Relaxed structures: Im-3m W(100) on I4/mcm W5Si3(100)

9 cells of W(100) on 2 of W5Si3(100), with [010] along [010]; the film is strained by +4.0% and +1.2% in the plane and −1.8% along its normal. The learned potential PET-MAD placed the film on the substrate, for up to three pairs of terminations. DFT then relaxed up to 6 Å on each side of the interface, with the rest of the substrate held and the rest of the film rigid, and the same atoms of each slab alone.

The interface (Si36W132), relaxed in r2SCAN+rVV10:
168
Lattice="0 9.5955 0 -9.8506 0 0 0 0 40.32" pbc="T T F"
W -9.848 4.175 6.969
W -4.922 4.175 6.969
W -7.385 5.421 6.968
W -2.46 5.421 6.968
Si -7.386 2.991 7.613
Si -2.46 2.991 7.613
Si -9.845 6.6 7.61
Si -4.919 6.6 7.61
W -9.848 2.219 8.637
W -4.922 2.219 8.637
W -7.387 7.379 8.638
W -2.462 7.379 8.638
Si -8.621 0.002 8.989
Si -6.157 0.003 8.991
Si -3.696 0.002 8.989
Si -1.231 0.003 8.991
W -8.617 4.798 9.355
W -6.155 4.795 9.354
W -3.692 4.798 9.355
W -1.23 4.795 9.354
W -7.389 2.121 10.003
W -2.464 2.121 10.003
W -9.85 7.479 9.998
W -4.924 7.479 9.998
Si -9.848 3.16 10.947
Si -4.923 3.16 10.947
Si -7.383 6.436 10.947
Si -2.458 6.436 10.947
W -4.928 0.663 11.354
W -0.002 0.663 11.354
W -7.386 8.934 11.351
W -2.461 8.934 11.351
W -7.388 4.06 11.949
W -2.462 4.06 11.949
W -9.849 5.538 11.945
W -4.924 5.538 11.945
Si -7.388 1.61 12.464
Si -2.463 1.61 12.464
Si -4.925 7.986 12.464
Si 0 7.986 12.464
W -4.925 2.653 13.349
W 0 2.653 13.349
W -7.388 6.943 13.349
W -2.463 6.943 13.349
W -8.619 0 14.074
W -6.157 0 14.074
W -3.694 0 14.074
W -1.231 0 14.074
Si -8.619 4.798 14.074
Si -6.157 4.798 14.074
Si -3.694 4.798 14.074
Si -1.231 4.798 14.074
W -7.388 2.653 14.799
W -2.463 2.653 14.799
W -4.925 6.943 14.799
W 0 6.943 14.799
Si -4.916 1.597 15.744
Si -0.004 1.594 15.653
Si -7.377 8.002 15.656
Si -2.475 7.975 15.72
W -0.014 4.088 16.148
W -4.91 4.068 16.191
W -7.365 5.532 16.162
W -2.481 5.51 16.233
W -2.468 0.649 16.831
W -7.374 0.703 16.786
W -0.016 8.883 16.79
W -4.928 8.919 16.864
Si -7.441 3.117 17.194
Si -9.812 6.462 17.219
Si -2.482 3.057 17.299
Si -4.917 6.484 17.3
W -0.055 2.113 18.054
W -7.376 7.582 18.076
W -4.908 2.154 18.293
W -2.533 7.456 18.266
W -6.113 4.722 18.666
W -1.194 4.746 18.692
W -8.59 4.797 18.655
W -3.671 4.735 18.772
Si -8.677 0.093 18.965
Si -1.257 0.121 19.136
Si -3.709 0.123 19.309
Si -6.199 9.591 19.266
W -7.281 2.342 19.647
W -0.235 7.363 19.587
W -4.7 7.428 19.84
W -2.487 2.29 20.026
Si -7.065 6.454 20.143
Si -9.8 2.931 20.307
W -2.195 5.426 20.97
W -8.165 8.464 21.046
Si -5.149 2.118 21.108
W -5.29 4.997 21.149
W -8.736 5.034 21.212
Si -2.198 8.111 21.155
W -3.692 0.283 22.284
W -0.397 0.298 22.291
W -6.801 0.478 22.423
W -3.587 3.512 22.506
W -0.397 6.78 22.545
W -6.973 3.451 22.562
W -0.518 3.493 22.588
W -6.888 6.726 22.605
W -3.764 6.731 22.593
W -8.627 1.897 23.967
W -5.259 1.931 24.003
W -2.05 1.86 23.953
W -2.019 8.349 23.983
W -8.591 8.362 23.999
W -5.301 8.37 24.015
W -8.61 5.121 24.096
W -5.32 5.102 24.113
W -2.043 5.125 24.079
W -0.391 0.323 25.544
W -6.955 0.337 25.568
W -3.66 0.328 25.561
W -6.962 3.516 25.605
W -3.668 3.511 25.59
W -0.403 3.512 25.601
W -6.969 6.735 25.61
W -3.671 6.735 25.614
W -0.392 6.736 25.595
W -8.602 1.921 27.102
W -5.311 1.922 27.113
W -2.029 1.915 27.106
W -8.601 5.124 27.132
W -5.312 5.124 27.139
W -2.027 5.122 27.131
W -8.597 8.334 27.114
W -5.314 8.333 27.115
W -2.026 8.328 27.108
W -6.955 0.325 28.691
W -3.671 0.325 28.691
W -0.388 0.325 28.691
W -6.955 3.524 28.691
W -3.671 3.524 28.691
W -0.388 3.524 28.691
W -6.955 6.722 28.691
W -3.671 6.722 28.691
W -0.388 6.722 28.691
W -8.596 1.925 30.196
W -5.312 1.925 30.196
W -2.029 1.925 30.196
W -8.596 5.123 30.196
W -5.312 5.123 30.196
W -2.029 5.123 30.196
W -8.596 8.322 30.196
W -5.312 8.322 30.196
W -2.029 8.322 30.196
W -6.952 0.326 31.836
W -3.669 0.326 31.836
W -0.385 0.326 31.836
W -6.952 3.525 31.836
W -3.669 3.525 31.836
W -0.385 3.525 31.836
W -6.952 6.723 31.836
W -3.669 6.723 31.836
W -0.385 6.723 31.836
W -8.591 1.925 33.161
W -5.307 1.925 33.161
W -2.024 1.925 33.161
W -8.591 5.123 33.161
W -5.307 5.123 33.161
W -2.024 5.123 33.161
W -8.591 8.322 33.161
W -5.307 8.322 33.161
W -2.024 8.322 33.161

The strained slab of Im-3m W(100) alone (W72), relaxed in r2SCAN+rVV10:
72
Lattice="0 9.5955 0 -9.8506 0 0 0 0 24" pbc="T T F"
W -3.728 0.129 6.74
W -4.146 2.98 6.742
W -7.012 3.333 6.74
W -7.421 6.161 6.738
W -0.44 6.523 6.74
W -0.845 9.36 6.742
W -0.656 3.169 6.766
W -3.947 6.353 6.765
W -7.242 9.566 6.765
W -5.623 1.513 8.141
W -8.866 1.559 8.083
W -2.249 1.595 8.138
W -8.906 4.714 8.149
W -5.534 4.793 8.147
W -2.296 4.756 8.082
W -2.342 7.912 8.14
W -8.818 7.991 8.146
W -5.584 7.953 8.078
W -7.227 3.148 9.709
W -3.931 3.158 9.707
W -0.662 6.35 9.709
W -7.214 6.36 9.709
W -3.939 6.356 9.75
W -3.944 9.547 9.707
W -0.649 9.557 9.708
W -0.658 3.155 9.752
W -7.222 9.553 9.75
W -8.864 1.556 11.241
W -5.579 1.557 11.246
W -2.297 1.555 11.246
W -8.862 4.756 11.25
W -5.58 4.753 11.249
W -2.297 4.755 11.241
W -8.865 7.952 11.249
W -5.581 7.953 11.239
W -2.296 7.954 11.247
W -7.222 3.155 12.824
W -3.939 3.155 12.824
W -0.655 3.155 12.824
W -7.222 6.354 12.824
W -3.939 6.354 12.824
W -0.655 6.354 12.824
W -7.222 9.553 12.824
W -3.939 9.553 12.824
W -0.655 9.553 12.824
W -8.864 1.557 14.33
W -5.58 1.557 14.33
W -2.296 1.557 14.33
W -8.864 4.755 14.33
W -5.58 4.755 14.33
W -2.296 4.755 14.33
W -8.864 7.954 14.33
W -5.58 7.954 14.33
W -2.296 7.954 14.33
W -7.22 3.157 15.969
W -3.936 3.157 15.969
W -0.653 3.157 15.969
W -7.22 6.355 15.969
W -3.936 6.355 15.969
W -0.653 6.355 15.969
W -7.22 9.554 15.969
W -3.936 9.554 15.969
W -0.653 9.554 15.969
W -8.858 1.557 17.295
W -5.575 1.557 17.295
W -2.291 1.557 17.295
W -8.858 4.755 17.295
W -5.575 4.755 17.295
W -2.291 4.755 17.295
W -8.858 7.954 17.295
W -5.575 7.954 17.295
W -2.291 7.954 17.295
